Relaxed point defects in BaV8O21 (P-1)

Each is one defect in a periodic cell, named by the atoms that it adds and removes. Nearby atoms may have rearranged, and its site needn't be the most stable one. Unless it was free, the lattice is the bulk crystal's, which may come from another functional.

Rh in place of one V atom (Ba4O84RhV31, charge +2, atomic moments summing to 1.8 μB), relaxed in HSE06:
120
Lattice="5.3389 -7.5495 -0.0424 8.8772 7.5301 0.0561 0.0222 0.1546 14.8624" pbc="T T T"
O 3.561 -0.045 0.006
O 7.203 -0.041 0.036
O 10.656 -0.027 0.027
O 14.167 -0.039 0.013
O 7.114 -2.958 0.526
O 10.68 -2.967 0.538
O 3.576 -2.937 0.514
O 8.901 4.635 0.556
O 7.012 -5.789 0.692
O 5.456 1.722 0.716
O 12.43 1.762 0.727
O 8.905 1.794 0.755
V 8.905 -2.804 1.049
V 5.311 -6.192 1.105
V 5.327 -2.838 1.085
V 10.656 1.347 1.131
Rh 3.564 1.514 1.094
V 7.118 4.703 1.107
V 10.679 4.733 1.138
V 7.156 1.355 1.166
O 5.315 -4.299 2.091
O 8.951 -4.33 2.113
O 8.905 -1.677 2.133
O 1.816 -1.647 2.147
O 7.102 3.24 2.15
O 10.675 3.25 2.138
O 5.336 -1.684 2.175
O 7.104 5.859 2.189
O 5.293 -6.883 2.543
O 3.591 0.606 2.586
O 7.11 0.687 2.62
O 10.697 0.688 2.586
O 7.093 -5.06 3.816
O 12.485 2.406 3.849
O 5.321 2.456 3.814
O 8.943 2.566 3.911
V 5.353 -4.64 4.003
V 8.766 -4.583 4.015
V 7.308 2.947 4.031
V 10.8 2.941 4.017
O 5.338 -3.178 4.626
O 8.771 -3.131 4.619
Ba 5.409 -0.379 4.689
Ba 12.421 -0.363 4.672
O 7.225 4.416 4.652
O 10.859 4.375 4.657
O 5.302 -5.743 5.54
O 3.719 1.867 5.533
O 6.967 1.853 5.532
O 10.718 1.806 5.571
O 3.701 -1.386 6.597
O 10.77 -1.375 6.643
O 7.066 -1.345 6.63
O 8.808 6.216 6.67
O 7.137 -4.319 6.931
O 8.872 3.244 6.956
V 5.361 -4.943 7.089
O 3.582 -4.366 7.066
V 7.119 2.634 7.11
V 10.648 2.622 7.095
V 3.566 2.658 7.114
O 5.346 3.217 7.127
V 3.595 -2.502 7.734
V 7.126 -2.481 7.749
O 8.901 -3.076 7.792
V 10.705 -2.481 7.792
O 10.668 4.475 7.771
V 8.894 5.075 7.778
O 5.371 -3.132 7.863
O 7.131 4.432 7.926
O 5.445 -6.083 8.194
O 3.486 1.503 8.203
O 7.198 1.471 8.19
O 10.537 1.497 8.217
O 3.546 -1.666 9.238
O 7.167 -1.672 9.271
O 10.643 -1.652 9.294
O 8.946 5.869 9.312
O 7.048 -4.25 10.206
O 3.34 -4.227 10.174
Ba 1.788 0.498 10.213
Ba 8.892 0.501 10.233
O 5.105 3.329 10.257
O 8.788 3.299 10.259
V 3.392 -2.78 10.794
V 6.962 -2.782 10.831
V 10.491 -2.785 10.863
V 8.716 4.772 10.875
O 5.324 -2.429 10.978
O 1.767 -2.276 11.001
O 8.857 -2.276 11.038
O 7.082 5.128 11.041
O 3.569 -0.577 12.245
O 10.645 -0.566 12.324
O 7.196 -0.542 12.334
O 8.918 7.003 12.355
O 7.082 -5.72 12.675
O 3.584 -3.084 12.748
O 5.458 1.8 12.732
O 8.922 1.846 12.729
O 7.149 -3.112 12.774
O 12.456 1.791 12.767
O 5.333 4.419 12.816
O 8.943 4.465 12.807
V 3.595 -1.396 13.611
V 3.576 -4.603 13.785
V 7.096 -4.562 13.756
V 7.158 -1.209 13.784
V 10.701 -1.246 13.765
V 5.428 2.951 13.793
V 8.934 3.008 13.806
V 8.894 6.333 13.806
O 8.933 -1.689 14.175
O 5.35 -1.568 14.165
O 1.854 -1.543 14.162
O 7.119 5.882 14.183
O 5.349 -4.439 14.32
O 3.584 2.947 14.405
O 7.17 3.102 14.386
O 10.694 3.083 14.381

Rh in place of one V atom (Ba4O84RhV31, charge +1, atomic moments summing to 2.7 μB), loosely relaxed in HSE06:
120
Lattice="5.3389 -7.5495 -0.0424 8.8772 7.5301 0.0561 0.0222 0.1546 14.8624" pbc="T T T"
O 7.123 -0.01 0.047
O 10.668 -0.01 0.039
O 14.179 -0.024 0.042
O 7.116 -2.961 0.496
O 10.656 -2.966 0.517
O 3.564 -2.899 0.502
O 8.868 4.601 0.557
O 7.046 -5.786 0.668
O 5.385 1.755 0.724
O 12.42 1.791 0.743
O 8.9 1.772 0.761
V 8.883 -2.785 1.041
Rh 3.545 1.574 1.044
V 5.261 -6.208 1.091
V 5.317 -2.848 1.064
V 10.665 1.369 1.148
V 7.101 4.674 1.117
V 10.656 4.723 1.121
V 7.183 1.336 1.167
O 5.349 -4.31 2.063
O 8.878 -4.326 2.059
O 5.337 -1.684 2.147
O 8.882 -1.681 2.15
O 1.781 -1.642 2.117
O 7.094 3.204 2.115
O 10.662 3.247 2.122
O 7.088 5.825 2.207
O 5.259 -6.876 2.543
O 3.563 0.609 2.522
O 7.149 0.662 2.617
O 10.709 0.698 2.598
O 7.184 -5.068 3.823
O 5.341 2.353 3.809
O 12.511 2.434 3.848
O 8.925 2.578 3.907
V 5.542 -4.656 3.99
V 7.285 2.889 4.043
V 10.874 2.932 4.024
V 3.732 2.892 4.076
O 5.509 -3.179 4.595
O 9.141 -3.2 4.628
O 7.164 4.365 4.649
Ba 5.409 -0.382 4.7
Ba 12.428 -0.372 4.668
O 10.917 4.376 4.654
O 5.303 -5.735 5.548
O 3.611 1.79 5.621
O 7.048 1.797 5.596
O 10.72 1.806 5.586
O 3.702 -1.371 6.627
O 7.07 -1.35 6.618
O 10.777 -1.39 6.635
O 8.802 6.206 6.66
O 7.119 -4.307 6.958
O 8.877 3.247 6.981
V 5.35 -4.936 7.09
O 3.577 -4.347 7.078
V 3.544 2.623 7.139
V 7.12 2.605 7.135
V 10.649 2.627 7.102
O 5.342 3.183 7.141
V 7.126 -2.482 7.742
O 8.898 -3.073 7.775
V 3.593 -2.487 7.763
V 10.699 -2.501 7.776
O 10.665 4.487 7.786
V 8.888 5.068 7.774
O 5.364 -3.113 7.876
O 7.126 4.426 7.924
O 5.423 -6.076 8.2
O 7.208 1.467 8.246
O 10.547 1.506 8.232
O 3.45 1.502 8.268
O 3.527 -1.655 9.271
O 7.174 -1.661 9.266
O 10.635 -1.658 9.28
O 8.93 5.869 9.311
O 3.333 -4.204 10.227
O 7.027 -4.238 10.197
Ba 1.779 0.495 10.226
Ba 8.903 0.5 10.234
O 5.091 3.334 10.26
O 8.774 3.293 10.258
V 3.37 -2.756 10.85
V 6.949 -2.763 10.81
V 10.483 -2.77 10.845
V 8.704 4.772 10.862
O 5.319 -2.408 10.982
O 1.728 -2.269 11.018
O 8.854 -2.256 11.037
O 7.069 5.14 11.031
O 3.523 -0.549 12.254
O 7.15 -0.542 12.328
O 10.655 -0.548 12.335
O 8.917 6.988 12.372
O 7.039 -5.71 12.648
O 7.16 -3.106 12.748
O 5.456 1.825 12.708
O 8.916 1.827 12.726
O 12.445 1.822 12.741
O 3.569 -3.083 12.751
O 5.331 4.444 12.807
O 8.892 4.44 12.798
V 3.562 -4.544 13.735
V 7.066 -4.548 13.726
V 3.575 -1.173 13.735
V 7.113 -1.23 13.768
V 10.7 -1.223 13.781
V 5.426 2.978 13.77
V 8.927 2.996 13.799
V 8.909 6.292 13.808
O 1.775 -1.62 14.144
O 5.383 -1.633 14.134
O 8.913 -1.633 14.184
O 7.115 5.893 14.205
O 5.347 -4.449 14.318
O 3.57 2.973 14.355
O 7.152 3.076 14.382
O 10.67 3.072 14.379
O 3.579 0.166 14.763

Rh in place of one V atom (Ba4O84RhV31, atomic moments summing to 1.8 μB), relaxed in HSE06:
120
Lattice="5.3389 -7.5495 -0.0424 8.8772 7.5301 0.0561 0.0222 0.1546 14.8624" pbc="T T T"
O 7.181 -0.03 0.016
O 10.665 -0.018 0.022
O 14.134 -0.033 0.014
O 7.112 -2.951 0.5
O 10.664 -2.969 0.53
O 3.558 -2.88 0.493
O 8.868 4.613 0.545
O 6.996 -5.782 0.67
O 5.44 1.747 0.713
O 8.899 1.78 0.735
O 12.417 1.795 0.72
V 5.294 -6.18 1.08
V 5.32 -2.828 1.055
V 8.885 -2.802 1.061
V 7.139 1.361 1.149
V 10.66 1.372 1.119
Rh 3.545 1.543 1.08
V 7.1 4.689 1.112
V 10.65 4.735 1.111
O 5.311 -4.282 2.07
O 8.876 -4.306 2.082
O 5.345 -1.668 2.14
O 8.885 -1.669 2.142
O 1.764 -1.638 2.114
O 7.129 3.23 2.125
O 10.659 3.257 2.117
O 7.092 5.846 2.199
O 5.284 -6.853 2.533
O 3.571 0.638 2.573
O 7.107 0.68 2.598
O 10.708 0.71 2.577
O 7.166 -5.038 3.832
O 5.36 2.391 3.829
O 12.5 2.423 3.853
O 8.93 2.558 3.913
V 5.527 -4.636 3.978
V 7.292 2.902 4.038
V 10.862 2.929 4.008
V 3.736 2.904 4.058
O 5.481 -3.164 4.597
O 9.123 -3.199 4.639
Ba 12.435 -0.357 4.642
O 10.903 4.369 4.648
Ba 5.397 -0.369 4.675
O 7.189 4.376 4.652
O 5.298 -5.729 5.551
O 3.605 1.788 5.612
O 7.054 1.801 5.602
O 10.718 1.803 5.593
O 3.705 -1.372 6.625
O 10.79 -1.388 6.635
O 7.055 -1.343 6.624
O 8.795 6.207 6.66
O 7.117 -4.3 6.953
O 8.879 3.25 6.985
V 5.35 -4.936 7.089
O 3.575 -4.347 7.086
V 3.542 2.625 7.127
V 7.122 2.603 7.138
V 10.649 2.626 7.104
O 5.341 3.182 7.141
V 7.123 -2.476 7.748
O 8.898 -3.067 7.764
V 3.593 -2.483 7.769
V 10.699 -2.499 7.779
O 10.665 4.492 7.786
V 8.886 5.073 7.779
O 5.363 -3.113 7.882
O 7.126 4.425 7.927
O 5.431 -6.076 8.2
O 10.543 1.509 8.24
O 3.441 1.512 8.264
O 7.214 1.466 8.252
O 7.177 -1.665 9.272
O 10.636 -1.663 9.281
O 3.533 -1.644 9.27
O 8.929 5.873 9.31
O 3.347 -4.195 10.219
O 7.022 -4.242 10.213
Ba 1.777 0.49 10.253
Ba 8.903 0.486 10.258
O 5.108 3.322 10.258
O 8.785 3.296 10.26
V 6.952 -2.77 10.838
V 3.377 -2.754 10.861
V 10.491 -2.789 10.861
V 8.709 4.769 10.878
O 5.322 -2.401 10.986
O 1.733 -2.266 11.009
O 8.86 -2.28 11.031
O 7.07 5.134 11.028
O 7.174 -0.571 12.317
O 10.643 -0.583 12.326
O 3.519 -0.542 12.272
O 8.91 6.976 12.357
O 7.04 -5.729 12.661
O 3.567 -3.088 12.743
O 5.451 1.793 12.716
O 8.923 1.816 12.718
O 12.444 1.815 12.733
O 7.167 -3.135 12.754
O 5.33 4.405 12.806
O 8.899 4.427 12.788
V 3.563 -4.553 13.73
V 7.074 -4.572 13.745
V 3.577 -1.166 13.758
V 7.129 -1.223 13.782
V 10.693 -1.247 13.781
V 5.42 2.939 13.784
V 8.927 2.985 13.794
V 8.901 6.314 13.817
O 1.77 -1.618 14.143
O 5.386 -1.635 14.133
O 8.93 -1.682 14.176
O 7.102 5.865 14.192
O 5.338 -4.439 14.31
O 3.57 2.941 14.375
O 7.16 3.078 14.367
O 10.672 3.074 14.369
O 3.579 0.15 14.793

Rh in place of one V atom (Ba4O84RhV31, charge -1, atomic moments summing to 0.9 μB), loosely relaxed in HSE06:
120
Lattice="5.3389 -7.5495 -0.0424 8.8772 7.5301 0.0561 0.0222 0.1546 14.8624" pbc="T T T"
O 3.564 -0.052 0.027
O 7.119 -2.96 0.494
O 10.665 -2.965 0.527
O 3.554 -2.887 0.494
O 8.865 4.611 0.542
O 6.991 -5.779 0.688
O 5.456 1.761 0.715
O 8.905 1.777 0.721
O 12.41 1.788 0.712
V 5.328 -2.841 1.038
V 5.311 -6.166 1.086
V 8.887 -2.787 1.077
V 7.129 1.369 1.143
V 10.662 1.377 1.112
Rh 3.555 1.592 1.103
V 7.097 4.688 1.107
V 10.647 4.734 1.108
O 5.295 -4.29 2.071
O 8.883 -4.264 2.09
O 5.369 -1.688 2.127
O 1.754 -1.65 2.123
O 8.884 -1.639 2.143
O 7.143 3.234 2.132
O 10.653 3.248 2.116
O 7.092 5.845 2.196
O 5.281 -6.855 2.535
O 7.101 0.673 2.585
O 10.706 0.699 2.565
O 3.658 0.806 2.786
O 7.122 -5.059 3.849
O 5.42 2.404 3.863
O 12.477 2.4 3.859
O 8.936 2.527 3.915
V 5.506 -4.642 3.976
V 3.745 2.791 4.022
V 7.299 2.908 4.045
V 10.845 2.922 4.006
O 9.059 -3.3 4.596
O 5.464 -3.165 4.594
Ba 5.332 -0.389 4.595
Ba 12.438 -0.353 4.626
O 10.891 4.365 4.643
O 7.222 4.385 4.655
O 5.271 -5.738 5.569
O 3.612 1.734 5.63
O 7.082 1.805 5.623
O 10.712 1.805 5.614
O 3.7 -1.376 6.629
O 10.791 -1.385 6.621
O 7.038 -1.341 6.617
O 8.792 6.214 6.66
O 7.113 -4.306 6.945
O 8.88 3.257 7.004
V 5.348 -4.94 7.096
O 3.571 -4.346 7.106
V 3.54 2.619 7.111
V 7.122 2.605 7.148
V 10.649 2.629 7.12
O 5.341 3.185 7.131
O 8.896 -3.061 7.739
V 7.119 -2.472 7.739
V 3.593 -2.477 7.781
V 10.693 -2.495 7.768
O 10.664 4.501 7.794
V 8.884 5.083 7.785
O 5.363 -3.112 7.887
O 7.121 4.434 7.928
O 5.437 -6.076 8.214
O 3.442 1.535 8.278
O 7.211 1.473 8.271
O 10.538 1.511 8.258
O 7.183 -1.662 9.264
O 10.628 -1.66 9.269
O 3.534 -1.627 9.274
O 8.931 5.886 9.31
O 3.354 -4.18 10.216
O 7.009 -4.235 10.215
Ba 1.796 0.49 10.279
Ba 8.893 0.484 10.269
O 5.119 3.325 10.251
O 8.791 3.307 10.265
V 6.947 -2.763 10.842
V 10.496 -2.789 10.863
V 3.38 -2.746 10.877
V 8.713 4.78 10.889
O 5.319 -2.379 10.98
O 1.736 -2.254 11.007
O 8.862 -2.287 11.024
O 7.073 5.147 11.015
O 7.176 -0.59 12.302
O 10.637 -0.592 12.313
O 3.503 -0.508 12.318
O 8.909 6.967 12.351
O 7.01 -5.738 12.656
O 3.57 -3.104 12.732
O 7.153 -3.145 12.744
O 5.487 1.783 12.703
O 8.911 1.814 12.712
O 12.454 1.803 12.731
O 5.348 4.398 12.792
O 8.899 4.425 12.782
V 3.57 -4.561 13.726
V 7.092 -4.584 13.742
V 7.131 -1.225 13.78
V 10.689 -1.246 13.778
V 3.577 -1.146 13.811
V 5.407 2.925 13.774
V 8.922 2.981 13.793
V 8.899 6.323 13.824
O 5.391 -1.643 14.137
O 8.931 -1.69 14.165
O 1.763 -1.622 14.157
O 7.102 5.863 14.192
O 5.337 -4.437 14.317
O 3.572 2.933 14.29
O 7.164 3.089 14.367
O 10.672 3.072 14.359
O 7.205 0.127 14.853
O 10.684 0.135 14.865
O 14.156 0.13 14.862

Rh in place of one V atom (Ba4O84RhV31, charge -2), loosely relaxed in HSE06:
120
Lattice="5.3389 -7.5495 -0.0424 8.8772 7.5301 0.0561 0.0222 0.1546 14.8624" pbc="T T T"
O 3.565 -0.048 0.013
O 7.118 -2.968 0.48
O 10.678 -2.967 0.51
O 3.55 -2.881 0.467
O 8.869 4.613 0.527
O 6.98 -5.77 0.702
O 5.476 1.755 0.729
O 8.916 1.776 0.702
O 12.403 1.784 0.697
V 5.326 -2.848 1.013
V 5.317 -6.163 1.093
V 8.893 -2.79 1.075
V 7.136 1.357 1.143
V 10.665 1.381 1.103
Rh 3.564 1.612 1.093
V 7.102 4.685 1.104
V 10.648 4.733 1.095
O 5.265 -4.279 2.061
O 8.912 -4.258 2.057
O 1.757 -1.652 2.112
O 5.356 -1.672 2.079
O 8.894 -1.636 2.136
O 7.17 3.243 2.137
O 10.651 3.249 2.104
O 7.096 5.852 2.185
O 5.276 -6.86 2.537
O 10.703 0.688 2.547
O 7.11 0.651 2.576
O 3.616 0.982 2.951
O 7.042 -5.019 3.885
O 5.524 2.423 3.947
O 12.433 2.37 3.86
O 8.952 2.483 3.916
V 5.456 -4.613 3.981
V 3.78 2.623 3.994
V 10.811 2.917 4.007
V 7.309 2.931 4.064
O 8.976 -3.405 4.479
Ba 5.248 -0.393 4.483
O 5.39 -3.129 4.6
Ba 12.437 -0.343 4.608
O 10.868 4.365 4.64
O 7.279 4.418 4.658
O 5.234 -5.73 5.593
O 10.711 1.812 5.649
O 3.631 1.678 5.663
O 7.153 1.822 5.674
O 3.696 -1.363 6.638
O 10.8 -1.375 6.617
O 7.029 -1.323 6.626
O 8.793 6.228 6.665
O 7.112 -4.304 6.939
O 8.893 3.271 7.045
V 5.349 -4.936 7.108
O 3.57 -4.334 7.13
V 3.541 2.622 7.102
V 10.654 2.636 7.148
O 5.346 3.185 7.137
V 7.133 2.607 7.184
O 8.9 -3.048 7.71
V 7.121 -2.465 7.728
V 3.599 -2.464 7.787
V 10.694 -2.492 7.757
O 10.668 4.522 7.804
V 8.888 5.097 7.791
O 5.365 -3.1 7.891
O 7.124 4.451 7.932
O 5.445 -6.073 8.228
O 7.221 1.473 8.313
O 10.547 1.516 8.288
O 3.436 1.564 8.295
O 7.197 -1.668 9.266
O 10.619 -1.668 9.266
O 3.537 -1.609 9.281
O 8.932 5.901 9.316
O 3.354 -4.172 10.21
O 7.003 -4.245 10.226
Ba 1.802 0.489 10.293
Ba 8.897 0.472 10.28
O 5.127 3.31 10.26
O 8.794 3.312 10.268
V 6.947 -2.767 10.843
V 10.5 -2.799 10.867
V 3.38 -2.739 10.877
V 8.714 4.785 10.891
O 5.32 -2.38 10.971
O 1.735 -2.252 10.999
O 8.866 -2.306 11.025
O 7.073 5.15 11.006
O 7.181 -0.605 12.284
O 10.635 -0.607 12.297
O 3.498 -0.517 12.3
O 8.908 6.969 12.339
O 7.013 -5.754 12.665
O 7.143 -3.155 12.737
O 3.569 -3.119 12.715
O 5.494 1.764 12.717
O 8.91 1.811 12.699
O 12.459 1.789 12.718
O 5.368 4.382 12.782
O 8.903 4.425 12.773
V 3.574 -4.573 13.714
V 7.1 -4.594 13.745
V 7.137 -1.234 13.77
V 10.691 -1.248 13.772
V 3.577 -1.143 13.806
V 5.41 2.917 13.778
V 8.923 2.976 13.783
V 8.898 6.331 13.82
O 8.936 -1.709 14.144
O 1.762 -1.62 14.148
O 5.393 -1.645 14.116
O 3.576 2.938 14.25
O 7.108 5.86 14.18
O 5.331 -4.434 14.305
O 10.675 3.071 14.342
O 7.174 3.091 14.357
O 7.216 0.116 14.838
O 10.684 0.13 14.844
O 14.159 0.133 14.853
